Relaxed structures from a DFT study of these cases, among others:
- tricarbonyl(2,3-dimethylbutadiene)ruthenium adsorbed on a full inhibitor layer of ethanol (bound by EtOH → C2H5O* + ½ H2; 5.7 per nm²) on bare Ru(0001)
- the reaction Ru(dmbd)(CO)3 → Ru(dmbd)(CO)2* + CO* (Ru(dmbd)(CO)3 = tricarbonyl(2,3-dimethylbutadiene)ruthenium) at a full inhibitor layer of ethanol (bound by EtOH → C2H5O* + ½ H2; 5.7 per nm²) on bare Ru(0001)
- the reaction Ru(dmbd)(CO)3 → C9H9O3Ru* + H* (by C-H scission; Ru(dmbd)(CO)3 = tricarbonyl(2,3-dimethylbutadiene)ruthenium) at a full inhibitor layer of ethanol (bound by EtOH → C2H5O* + ½ H2; 5.7 per nm²) on bare Ru(0001)
- the reaction [C2H5O]* + Ru(dmbd)(CO)3 → [C2H5O]Ru(dmbd)(CO)2* + CO (Ru(dmbd)(CO)3 = tricarbonyl(2,3-dimethylbutadiene)ruthenium) at a full inhibitor layer of ethanol (bound by EtOH → C2H5O* + ½ H2; 5.7 per nm²) on bare Ru(0001)
- tricarbonyl(2,3-dimethylbutadiene)ruthenium adsorbed on a full inhibitor layer of ethanol (bound by EtOH → C2H5O* + ½ H2; 5.7 per nm²), less one molecule per cell, on bare Ru(0001)
- the reaction [C2H5O]* + Ru(dmbd)(CO)3 → [C2H5O]Ru(dmbd)(CO)2* + CO (Ru(dmbd)(CO)3 = tricarbonyl(2,3-dimethylbutadiene)ruthenium) at a full inhibitor layer of ethanol (bound by EtOH → C2H5O* + ½ H2; 5.7 per nm²), less one molecule per cell, on bare Ru(0001)
- the reaction Ru(dmbd)(CO)3 → Ru(dmbd)(CO)2* + CO* (Ru(dmbd)(CO)3 = tricarbonyl(2,3-dimethylbutadiene)ruthenium) at a full inhibitor layer of ethanol (bound by EtOH → C2H5O* + ½ H2; 5.7 per nm²), less one molecule per cell, on bare Ru(0001)
- the reaction Ru(dmbd)(CO)3 → Ru(dmbd)(CO)3* (between the inhibitors; Ru(dmbd)(CO)3 = tricarbonyl(2,3-dimethylbutadiene)ruthenium) at a full inhibitor layer of ethanol (bound by EtOH → C2H5O* + ½ H2; 5.7 per nm²), less one molecule per cell, on bare Ru(0001)

They can include metastable forms and reference structures, such as a clean host or a free molecule. Learned potentials proposed many of the starting structures, and made any amorphous part.

A slab (C18H45O9Ru100), relaxed in r2SCAN+rVV10 with the first 50 atoms held:
172
Lattice="13.485 0 0 -6.7425 11.6784 0 0 0 25" pbc="T T F"
Ru 0 1.557 6
Ru 2.697 1.557 6
Ru 5.394 1.557 6
Ru 8.091 1.557 6
Ru 10.788 1.557 6
Ru -1.349 3.893 6
Ru 1.348 3.893 6
Ru 4.045 3.893 6
Ru 6.742 3.893 6
Ru 9.439 3.893 6
Ru -2.697 6.229 6
Ru 0 6.229 6
Ru 2.697 6.229 6
Ru 5.394 6.229 6
Ru 8.091 6.229 6
Ru -4.046 8.564 6
Ru -1.349 8.564 6
Ru 1.348 8.564 6
Ru 4.045 8.564 6
Ru 6.742 8.564 6
Ru -5.394 10.9 6
Ru -2.697 10.9 6
Ru 0 10.9 6
Ru 2.697 10.9 6
Ru 5.394 10.9 6
Ru 1.348 0.779 8.126
Ru 4.045 0.779 8.126
Ru 6.742 0.779 8.126
Ru 9.439 0.779 8.126
Ru 12.136 0.779 8.126
Ru 0 3.114 8.126
Ru 2.697 3.114 8.126
Ru 5.394 3.114 8.126
Ru 8.091 3.114 8.126
Ru 10.788 3.114 8.126
Ru -1.349 5.45 8.126
Ru 1.348 5.45 8.126
Ru 4.045 5.45 8.126
Ru 6.742 5.45 8.126
Ru 9.439 5.45 8.126
Ru -2.697 7.786 8.126
Ru 0 7.786 8.126
Ru 2.697 7.786 8.126
Ru 5.394 7.786 8.126
Ru 8.091 7.786 8.126
Ru -4.046 10.121 8.126
Ru -1.349 10.121 8.126
Ru 1.348 10.121 8.126
Ru 4.045 10.121 8.126
Ru 6.742 10.121 8.126
Ru 2.693 1.559 10.215
Ru 10.802 1.562 10.243
Ru -1.36 3.904 10.247
Ru 6.745 3.897 10.236
Ru 0.003 6.22 10.22
Ru 5.381 6.216 10.239
Ru 8.11 6.224 10.246
Ru -4.051 8.558 10.247
Ru 6.748 8.581 10.247
Ru 0.003 1.538 10.257
Ru 5.398 1.556 10.27
Ru 8.08 1.561 10.259
Ru 1.377 3.898 10.276
Ru 4.042 3.897 10.266
Ru 9.444 3.901 10.261
Ru -2.706 6.219 10.288
Ru 2.71 6.239 10.273
Ru -1.333 8.566 10.257
Ru 1.355 8.553 10.263
Ru 4.048 8.57 10.251
Ru -5.406 10.893 10.258
Ru -2.691 10.914 10.25
Ru 0.001 10.91 10.261
Ru 2.711 10.893 10.251
Ru 5.4 10.905 10.267
Ru 1.368 0.77 12.306
Ru 3.984 0.807 12.299
Ru 9.461 0.767 12.273
Ru 12.135 0.82 12.346
Ru 0.013 3.115 12.254
Ru 2.717 3.106 12.339
Ru 5.448 3.144 12.315
Ru 8.046 3.118 12.28
Ru 10.825 3.065 12.299
Ru 4.021 5.411 12.303
Ru -1.299 5.457 12.296
Ru 1.366 5.47 12.316
Ru 6.729 5.5 12.284
Ru 0.018 7.721 12.304
Ru -2.702 7.825 12.292
Ru 5.435 7.755 12.284
Ru 8.045 7.778 12.311
Ru 2.76 7.859 12.348
Ru -4.04 10.081 12.302
Ru -1.4 10.1 12.291
Ru 1.304 10.144 12.275
Ru 4.043 10.075 12.312
Ru 6.757 10.163 12.297
Ru 6.748 0.746 12.397
Ru 9.462 5.408 12.365
O 2.602 1.532 13.873
O 6.79 2.533 13.896
O 0.077 6.115 13.885
O 6.743 6.954 13.868
O -2.699 9.402 13.878
O 11.459 2.057 14.048
O 0.474 11.05 13.995
O 3.241 9.205 14.058
O 9.459 5.198 14.349
H 3.128 11.666 14.306
H 8.851 1.496 14.387
H -0.157 2.79 14.615
H 4.915 8.233 14.74
H -2.328 6.26 14.828
C 9.134 0.564 14.895
H -1.552 3.839 14.948
C -1.221 2.794 14.951
H 0.49 0.365 15.073
H 5.297 5.255 15.105
H 2.431 6.416 15.139
H -3.836 7.111 15.122
C 4.109 8.863 15.126
H 5.212 10.712 15.089
C -3.362 6.114 15.176
H -0.452 9.239 15.209
C 1.185 11.381 15.173
C 2.329 1.461 15.277
C 6.849 2.934 15.26
H 7.064 4.005 15.288
C 0.369 5.864 15.262
C 6.836 6.74 15.279
C -2.538 9.698 15.26
H -4.832 11.029 15.273
H 0.592 4.797 15.368
H 7.737 6.147 15.431
H -2.444 10.789 15.357
H 4.719 3.089 15.462
H 1.349 7.756 15.539
C 1.444 0.281 15.6
H 1.853 2.403 15.574
H 1.503 10.443 15.647
H 7.695 2.431 15.739
C 1.542 6.695 15.712
H 9.674 0.868 15.792
H 3.282 1.387 15.804
C 5.631 6 15.834
H 6.968 7.719 15.757
H -1.466 7.927 15.833
H 3.534 8.272 15.848
C -1.322 9.005 15.825
H -3.449 9.383 15.785
C 4.717 10.064 15.821
H 7.233 0.208 15.857
H 5.387 1.505 15.883
C 5.557 2.583 15.95
H -0.527 6.084 15.852
H 4.789 6.649 16.052
H 12.39 1.16 16.363
C 12.161 2.225 16.352
H 3.97 10.646 16.36
H 5.467 9.723 16.541
C 10.126 5.62 16.614
H 1.259 0.229 16.677
H 11.146 2.363 16.731
H 10.64 4.66 16.688
H 5.908 5.477 16.753
H 1.739 6.535 16.776
H -1.131 9.34 16.848
H -0.635 2.741 17.027
H 5.581 2.869 17.004
H 9.106 5.482 16.982
H -2.855 6.338 17.268

A slab (C27H55O12Ru101), relaxed in r2SCAN+rVV10 with the first 50 atoms held:
195
Lattice="13.485 0 0 -6.7425 11.6784 0 0 0 30" pbc="T T F"
Ru 0 1.557 6
Ru 2.697 1.557 6
Ru 5.394 1.557 6
Ru 8.091 1.557 6
Ru 10.788 1.557 6
Ru -1.349 3.893 6
Ru 1.348 3.893 6
Ru 4.045 3.893 6
Ru 6.742 3.893 6
Ru 9.439 3.893 6
Ru -2.697 6.229 6
Ru 0 6.229 6
Ru 2.697 6.229 6
Ru 5.394 6.229 6
Ru 8.091 6.229 6
Ru -4.046 8.564 6
Ru -1.349 8.564 6
Ru 1.348 8.564 6
Ru 4.045 8.564 6
Ru 6.742 8.564 6
Ru -5.394 10.9 6
Ru -2.697 10.9 6
Ru 0 10.9 6
Ru 2.697 10.9 6
Ru 5.394 10.9 6
Ru 1.348 0.779 8.126
Ru 4.045 0.779 8.126
Ru 6.742 0.779 8.126
Ru 9.439 0.779 8.126
Ru 12.136 0.779 8.126
Ru 0 3.114 8.126
Ru 2.697 3.114 8.126
Ru 5.394 3.114 8.126
Ru 8.091 3.114 8.126
Ru 10.788 3.114 8.126
Ru -1.349 5.45 8.126
Ru 1.348 5.45 8.126
Ru 4.045 5.45 8.126
Ru 6.742 5.45 8.126
Ru 9.439 5.45 8.126
Ru -2.697 7.786 8.126
Ru 0 7.786 8.126
Ru 2.697 7.786 8.126
Ru 5.394 7.786 8.126
Ru 8.091 7.786 8.126
Ru -4.046 10.121 8.126
Ru -1.349 10.121 8.126
Ru 1.348 10.121 8.126
Ru 4.045 10.121 8.126
Ru 6.742 10.121 8.126
Ru 0.017 1.55 10.24
Ru 2.682 1.561 10.242
Ru 10.778 1.56 10.236
Ru -1.355 3.903 10.243
Ru -0.004 6.225 10.212
Ru 2.71 6.224 10.246
Ru 5.379 6.224 10.246
Ru 8.105 6.225 10.239
Ru -4.058 8.567 10.24
Ru 6.74 8.575 10.243
Ru -0.004 10.896 10.229
Ru 5.39 1.572 10.263
Ru 8.085 1.555 10.257
Ru 1.371 3.885 10.263
Ru 4.05 3.861 10.272
Ru 6.734 3.889 10.269
Ru 9.436 3.901 10.268
Ru -2.705 6.217 10.262
Ru -1.342 8.577 10.262
Ru 1.356 8.566 10.255
Ru 4.041 8.575 10.252
Ru -5.383 10.917 10.291
Ru -2.692 10.89 10.252
Ru 2.709 10.886 10.252
Ru 5.381 10.893 10.258
Ru 6.754 0.734 12.288
Ru 9.448 0.775 12.271
Ru 12.119 0.823 12.269
Ru -0.03 3.087 12.282
Ru 8.12 3.078 12.297
Ru 10.816 3.1 12.295
Ru 4.016 5.434 12.322
Ru -1.311 5.477 12.294
Ru 1.31 5.481 12.255
Ru 6.73 5.499 12.265
Ru 9.47 5.478 12.342
Ru 0.027 7.733 12.285
Ru -2.725 7.827 12.268
Ru 2.72 7.798 12.276
Ru 5.41 7.76 12.282
Ru 8.021 7.775 12.291
Ru -4.042 10.074 12.309
Ru 1.35 10.105 12.283
Ru 6.744 10.137 12.284
Ru 1.33 0.771 12.38
Ru 4.025 0.792 12.42
Ru 5.498 3.112 12.381
Ru -1.329 10.082 12.395
Ru 4.06 10.11 12.353
Ru 2.643 3.124 12.463
O -1.351 2.377 13.836
O 0.086 6.185 13.844
O 6.699 7.046 13.848
O -2.777 9.23 13.877
O 0.186 10.856 13.851
C 4.316 0.529 14.214
H 8.004 2.786 14.211
O 5.926 3.143 14.339
C 3.117 3.925 14.288
O 9.306 5.786 14.304
O 4.439 10.149 14.322
O 1.209 0.82 14.439
O 3.672 5.013 14.442
H 6.428 11.101 14.55
H 7.501 4.451 14.669
C 7.196 3.402 14.789
H 4.223 8.171 14.848
H -5.035 9.833 14.949
H 2.638 11.297 14.899
H -2.329 5.195 14.975
H 2.359 6.894 14.984
H 2.784 9.153 15.033
H 8.289 0.997 15.061
H 9.899 3.977 15.069
H 0.913 4.849 15.111
H -1.761 7.079 15.106
Ru 2.446 2.398 15.191
C -1.295 2.507 15.249
C 10.085 5.053 15.199
C 0.503 5.855 15.173
H -0.696 8.473 15.185
C 3.877 9.171 15.154
C 0.572 10.801 15.227
C -6.274 11.55 15.184
O 4.591 0.25 15.313
C 6.804 7.288 15.254
C -2.769 8.93 15.27
C 8.511 0.001 15.437
H 6.566 8.343 15.408
H -0.295 2.202 15.545
H -1.404 3.566 15.498
H 7.85 7.115 15.519
H -3.71 8.425 15.508
H 0.804 9.761 15.47
H 11.241 0.622 15.624
H 10.14 1.998 15.565
C -1.61 8.041 15.586
C 1.533 6.823 15.693
H 6.007 5.356 15.784
H -0.378 5.825 15.824
H -2.717 9.868 15.821
C -5.371 10.492 15.75
H -0.278 11.118 15.833
C 11.123 1.671 15.899
H 4.841 6.647 15.931
H 1.113 7.814 15.855
H -0.064 0.381 15.99
C 5.892 6.399 16.068
H 4.972 2.65 16.176
C 7.376 2.982 16.248
H -4.497 10.962 16.199
H 6.98 1.98 16.413
H 8.761 0.084 16.498
C 3.993 2.951 16.506
H 8.428 2.996 16.533
H 7.607 9.892 16.511
C 9.799 5.456 16.636
H 1.941 6.469 16.642
C 4.224 9.427 16.611
C 1.469 3.483 16.746
H 0.402 3.669 16.721
H -1.496 7.901 16.665
H 3.935 4.007 16.768
H -3.447 6.507 16.804
H 5.306 9.432 16.759
H 6.835 3.674 16.896
H 8.746 5.304 16.877
H 3.836 10.392 16.938
H 11.163 1.766 16.989
H 2.043 4.379 16.964
H 6.14 6.509 17.128
H 3.796 8.647 17.246
C 3.252 1.987 17.27
H 10.398 4.853 17.326
C 1.877 2.261 17.372
H 4.925 0.704 17.673
H -0.103 1.562 17.837
H -3.37 11.545 17.78
H 1.149 0.318 18.023
C 3.882 0.814 17.958
C 0.932 1.381 18.129
H 3.842 1.001 19.038
H 1.011 1.624 19.195
O 8.355 1.862 20.297
C 8.732 1.757 21.353

A slab (C26H55O11Ru101), relaxed in r2SCAN+rVV10 with the first 50 atoms held:
193
Lattice="13.485 0 0 -6.7425 11.6784 0 0 0 30" pbc="T T F"
Ru 0 1.557 6
Ru 2.697 1.557 6
Ru 5.394 1.557 6
Ru 8.091 1.557 6
Ru 10.788 1.557 6
Ru -1.349 3.893 6
Ru 1.348 3.893 6
Ru 4.045 3.893 6
Ru 6.742 3.893 6
Ru 9.439 3.893 6
Ru -2.697 6.229 6
Ru 0 6.229 6
Ru 2.697 6.229 6
Ru 5.394 6.229 6
Ru 8.091 6.229 6
Ru -4.046 8.564 6
Ru -1.349 8.564 6
Ru 1.348 8.564 6
Ru 4.045 8.564 6
Ru 6.742 8.564 6
Ru -5.394 10.9 6
Ru -2.697 10.9 6
Ru 0 10.9 6
Ru 2.697 10.9 6
Ru 5.394 10.9 6
Ru 1.348 0.779 8.126
Ru 4.045 0.779 8.126
Ru 6.742 0.779 8.126
Ru 9.439 0.779 8.126
Ru 12.136 0.779 8.126
Ru 0 3.114 8.126
Ru 2.697 3.114 8.126
Ru 5.394 3.114 8.126
Ru 8.091 3.114 8.126
Ru 10.788 3.114 8.126
Ru -1.349 5.45 8.126
Ru 1.348 5.45 8.126
Ru 4.045 5.45 8.126
Ru 6.742 5.45 8.126
Ru 9.439 5.45 8.126
Ru -2.697 7.786 8.126
Ru 0 7.786 8.126
Ru 2.697 7.786 8.126
Ru 5.394 7.786 8.126
Ru 8.091 7.786 8.126
Ru -4.046 10.121 8.126
Ru -1.349 10.121 8.126
Ru 1.348 10.121 8.126
Ru 4.045 10.121 8.126
Ru 6.742 10.121 8.126
Ru 0.016 1.55 10.24
Ru 2.682 1.561 10.242
Ru 10.778 1.56 10.236
Ru -1.355 3.903 10.243
Ru -0.005 6.225 10.212
Ru 2.71 6.224 10.246
Ru 5.379 6.224 10.246
Ru 8.105 6.225 10.24
Ru -4.058 8.567 10.241
Ru 6.74 8.575 10.243
Ru -0.004 10.896 10.228
Ru 5.39 1.571 10.264
Ru 8.085 1.555 10.257
Ru 1.37 3.885 10.263
Ru 4.05 3.861 10.272
Ru 6.734 3.889 10.27
Ru 9.435 3.901 10.268
Ru -2.705 6.217 10.262
Ru -1.343 8.578 10.262
Ru 1.356 8.566 10.255
Ru 4.041 8.575 10.252
Ru -5.383 10.917 10.29
Ru -2.693 10.89 10.252
Ru 2.709 10.886 10.252
Ru 5.381 10.893 10.258
Ru 6.754 0.734 12.288
Ru 9.448 0.776 12.271
Ru 12.118 0.824 12.269
Ru -0.031 3.087 12.282
Ru 8.12 3.077 12.297
Ru 10.816 3.1 12.295
Ru 4.015 5.434 12.322
Ru -1.311 5.477 12.294
Ru 1.31 5.481 12.255
Ru 6.729 5.5 12.266
Ru 9.47 5.478 12.342
Ru 0.027 7.732 12.285
Ru -2.725 7.826 12.268
Ru 2.72 7.797 12.276
Ru 5.409 7.76 12.282
Ru 8.021 7.775 12.291
Ru -4.042 10.075 12.309
Ru 1.35 10.105 12.283
Ru 6.744 10.138 12.284
Ru 1.33 0.771 12.379
Ru 4.024 0.792 12.421
Ru 5.499 3.112 12.382
Ru -1.33 10.082 12.399
Ru 4.059 10.11 12.353
Ru 2.642 3.124 12.463
O -1.353 2.375 13.836
O 0.085 6.185 13.843
O 6.699 7.048 13.847
O 0.183 10.849 13.85
O -2.775 9.232 13.877
C 4.319 0.537 14.216
H 8.001 2.78 14.215
O 5.926 3.146 14.34
C 3.114 3.924 14.286
O 9.305 5.786 14.304
O 4.432 10.151 14.323
O 1.203 0.82 14.436
O 3.67 5.012 14.442
H 6.432 11.091 14.543
H 7.505 4.448 14.67
C 7.196 3.4 14.792
H 4.223 8.17 14.845
H -5.027 9.836 14.944
H 2.624 11.296 14.915
H -2.333 5.19 14.978
H 2.356 6.891 14.983
H 2.781 9.147 15.034
H 8.261 0.984 15.087
H 9.891 3.976 15.073
H 0.907 4.845 15.11
H -1.779 7.071 15.108
Ru 2.442 2.397 15.189
C -1.306 2.499 15.25
C 10.08 5.052 15.201
C 0.5 5.851 15.173
H -0.694 8.451 15.173
C 3.874 9.169 15.153
C 0.561 10.777 15.227
C -6.274 11.545 15.179
O 4.601 0.264 15.314
C 6.804 7.29 15.253
C -2.76 8.936 15.272
H 6.565 8.345 15.407
H 10.127 1.987 15.54
H -1.415 3.558 15.502
H 7.85 7.117 15.519
H -3.706 8.444 15.518
H 0.804 9.736 15.455
C 1.749 11.664 15.454
H 11.231 0.613 15.618
H -0.307 2.192 15.551
C -1.611 8.033 15.583
C 1.532 6.816 15.695
C -5.365 10.493 15.745
H 6.007 5.357 15.78
H -0.381 5.823 15.824
H -2.693 9.876 15.819
H -0.294 11.076 15.834
C 11.107 1.663 15.889
H 4.841 6.647 15.93
H 1.114 7.806 15.865
H -0.071 0.371 15.985
C 5.892 6.4 16.066
H 4.966 2.659 16.18
H -4.491 10.968 16.191
C 7.369 2.983 16.252
H 6.965 1.985 16.418
H 8.735 0.06 16.517
C 3.985 2.956 16.508
H 8.42 2.99 16.543
H 7.619 9.891 16.508
C 9.792 5.459 16.637
H 1.944 6.456 16.641
C 4.223 9.422 16.61
C 1.459 3.478 16.744
H 0.392 3.661 16.717
H -1.491 7.897 16.661
H 3.922 4.011 16.77
H -3.453 6.51 16.801
H 5.305 9.428 16.757
H 6.83 3.681 16.896
H 8.738 5.309 16.876
H 3.834 10.387 16.939
H 11.132 1.761 16.979
H 2.031 4.376 16.962
H 6.14 6.507 17.127
H 3.796 8.642 17.245
C 3.247 1.989 17.269
H 10.389 4.858 17.329
C 1.871 2.257 17.37
H 4.922 0.709 17.67
H -0.107 1.552 17.832
H -3.372 11.549 17.784
H 1.148 0.312 18.019
C 3.881 0.819 17.959
C 0.927 1.374 18.125
H 3.844 1.006 19.038
H 1.004 1.617 19.191

A slab (C25H50O11Ru101), relaxed in r2SCAN+rVV10 with the first 50 atoms held:
187
Lattice="13.485 0 0 -6.7425 11.6784 0 0 0 30" pbc="T T F"
Ru 0 1.557 6
Ru 2.697 1.557 6
Ru 5.394 1.557 6
Ru 8.091 1.557 6
Ru 10.788 1.557 6
Ru -1.349 3.893 6
Ru 1.348 3.893 6
Ru 4.045 3.893 6
Ru 6.742 3.893 6
Ru 9.439 3.893 6
Ru -2.697 6.229 6
Ru 0 6.229 6
Ru 2.697 6.229 6
Ru 5.394 6.229 6
Ru 8.091 6.229 6
Ru -4.046 8.564 6
Ru -1.349 8.564 6
Ru 1.348 8.564 6
Ru 4.045 8.564 6
Ru 6.742 8.564 6
Ru -5.394 10.9 6
Ru -2.697 10.9 6
Ru 0 10.9 6
Ru 2.697 10.9 6
Ru 5.394 10.9 6
Ru 1.348 0.779 8.126
Ru 4.045 0.779 8.126
Ru 6.742 0.779 8.126
Ru 9.439 0.779 8.126
Ru 12.136 0.779 8.126
Ru 0 3.114 8.126
Ru 2.697 3.114 8.126
Ru 5.394 3.114 8.126
Ru 8.091 3.114 8.126
Ru 10.788 3.114 8.126
Ru -1.349 5.45 8.126
Ru 1.348 5.45 8.126
Ru 4.045 5.45 8.126
Ru 6.742 5.45 8.126
Ru 9.439 5.45 8.126
Ru -2.697 7.786 8.126
Ru 0 7.786 8.126
Ru 2.697 7.786 8.126
Ru 5.394 7.786 8.126
Ru 8.091 7.786 8.126
Ru -4.046 10.121 8.126
Ru -1.349 10.121 8.126
Ru 1.348 10.121 8.126
Ru 4.045 10.121 8.126
Ru 6.742 10.121 8.126
Ru 2.684 1.55 10.241
Ru 0.02 1.551 10.239
Ru 10.775 1.555 10.247
Ru -1.354 3.905 10.247
Ru 4.054 3.906 10.242
Ru 0.004 6.227 10.225
Ru 8.095 6.237 10.244
Ru -4.055 8.556 10.238
Ru -1.33 8.564 10.25
Ru -0.006 10.897 10.249
Ru 2.717 10.886 10.247
Ru 5.405 1.554 10.254
Ru 8.088 1.568 10.259
Ru 1.354 3.901 10.278
Ru 6.736 3.884 10.255
Ru 9.438 3.888 10.252
Ru -2.697 6.215 10.278
Ru 2.701 6.221 10.269
Ru 5.392 6.225 10.269
Ru 1.344 8.563 10.264
Ru 4.054 8.575 10.257
Ru 6.744 8.56 10.26
Ru -5.391 10.908 10.268
Ru -2.693 10.906 10.251
Ru 5.387 10.888 10.273
Ru 6.777 0.749 12.315
Ru 4.048 0.824 12.298
Ru 9.398 0.766 12.302
Ru 12.115 0.822 12.272
Ru -0.025 3.088 12.288
Ru 2.742 3.106 12.292
Ru 5.35 3.099 12.318
Ru 10.836 3.094 12.309
Ru 8.091 3.152 12.319
Ru 6.774 5.447 12.322
Ru 9.421 5.43 12.309
Ru -1.328 5.471 12.311
Ru 1.349 5.458 12.329
Ru 4.039 5.474 12.302
Ru 5.415 7.745 12.299
Ru -2.723 7.815 12.291
Ru 0.02 7.759 12.319
Ru 2.733 7.783 12.301
Ru 8.066 7.784 12.295
Ru -4.01 10.079 12.29
Ru -1.381 10.088 12.315
Ru 1.325 10.147 12.291
Ru 6.766 10.092 12.304
Ru 1.339 0.747 12.357
Ru 4.055 10.094 12.369
O -1.34 2.369 13.849
O -0.031 6.205 13.839
O 3.997 2.365 13.878
O 8.104 4.675 13.871
O -2.703 9.313 13.859
O 1.339 11.635 13.853
H 7.22 10.31 14.335
O 1.273 0.569 14.35
H 2.931 8.274 14.369
O 4.048 10.038 14.368
H 5.351 7.683 14.708
H 6.06 11.627 14.659
C -6.383 11.331 14.846
C 3.6 8.91 15.03
H 2.932 4.533 15.08
H 6.379 1.323 15.293
H 10.02 2.011 15.35
C -1.386 2.468 15.269
C 3.743 2.552 15.272
H 4.684 4.49 15.33
C 8.148 4.76 15.289
C -0.157 6.136 15.257
C -2.754 9.358 15.279
H -3.405 11.399 15.315
C 1.199 11.541 15.268
H 9.276 6.585 15.362
H 7.518 6.819 15.354
H -1.649 11.184 15.444
H 2.778 2.08 15.487
H -1.505 3.526 15.522
H -0.044 5.086 15.549
H -1.175 6.457 15.507
C 4.723 8.033 15.544
H 0.568 10.669 15.481
H 11.055 0.599 15.574
C 3.737 4.022 15.62
H 8.985 4.142 15.637
H 0.758 8.044 15.636
H -3.712 8.923 15.594
H 7.971 1.982 15.651
H -0.419 2.122 15.651
H 7.216 4.335 15.68
C 8.327 6.191 15.739
H 1.88 6.673 15.655
H -1.945 8.724 15.663
H 2.192 11.358 15.688
C 7.319 1.124 15.814
C 10.946 1.66 15.811
H 4.522 2.023 15.832
C -2.616 10.784 15.754
C 0.876 6.999 15.934
H 2.935 9.203 15.862
H 4.334 7.147 16.056
H 5.366 8.59 16.229
C -6.185 11.088 16.333
H -5.212 10.647 16.539
H 3.587 4.161 16.695
H 6.524 10.423 16.717
H 8.323 6.247 16.831
H -2.687 10.843 16.845
H 0.492 0.362 16.867
H 7.121 1.026 16.886
H 10.867 1.782 16.895
H 0.774 6.928 17.021
O -2.428 5.109 17.447
O -0.308 9.519 17.918
C -2.359 6.073 18.065
O -4.942 8.714 18.358
C -1.054 8.767 18.352
C -3.921 8.287 18.657
Ru -2.253 7.569 19.25
H -0.15 5.763 20.109
H -1.919 4.223 20.496
C -0.718 6.598 20.505
H 9.945 4.746 20.962
C -2.016 6.29 21.039
H -0.111 7.371 20.958
C -2.278 8.706 21.134
C -2.479 4.87 21.17
H -2.952 9.549 21.241
C -2.844 7.405 21.369
H -1.257 8.917 21.429
H 8.723 6.394 21.456
H 8.657 8.147 21.665
C 9.24 7.252 21.882
H -2.294 4.517 22.19
H 9.257 7.128 22.969
